Relaxed crystal structures

Zr5AgSn3 (P63/mcm), relaxed in r2SCAN:
{"group": "P6_3/mcm", "cell": {"a": 8.734, "c": 5.924}, "sites": [["Zr", "4d", "1/3", "2/3", 0], ["Zr", "6g", 0.2844, 0, 0.25], ["Ag", "2b", 0, 0, 0], ["Sn", "6g", 0.6235, 0, 0.25]]}

Hf2Zr3Si3B (P63/mcm), relaxed in r2SCAN:
{"group": "P6_3/mcm", "cell": {"a": 8.008, "c": 5.573}, "sites": [["Hf", "4d", "1/3", "2/3", 0], ["Zr", "6g", 0.2455, 0, 0.25], ["B", "2b", 0, 0, 0], ["Si", "6g", 0.6017, 0, 0.25]]}

Zr3Nb2Ge3B (P-1), relaxed in r2SCAN:
{"group": "P-1", "cell": {"a": 6.766, "b": 6.948, "c": 6.964, "alpha": 90.89, "beta": 70.1, "gamma": 91.91}, "sites": [["Nb", "1a", 0, 0, 0], ["Nb", "1e", 0.5, 0.5, 0], ["Nb", "2i", 0.2617, 0.1626, 0.2303], ["Zr", "2i", 0.7237, 0.3065, 0.2379], ["Zr", "2i", 0.5556, 0.8351, 0.2902], ["Zr", "2i", 0.0779, 0.689, 0.2919], ["B", "2i", 0.6046, 0.095, -0.0017], ["Ge", "2i", 0.1316, 0.3707, -0.0086], ["Ge", "2i", 0.8486, 0.0301, 0.4243], ["Ge", "2i", 0.3341, 0.4663, 0.4256]]}
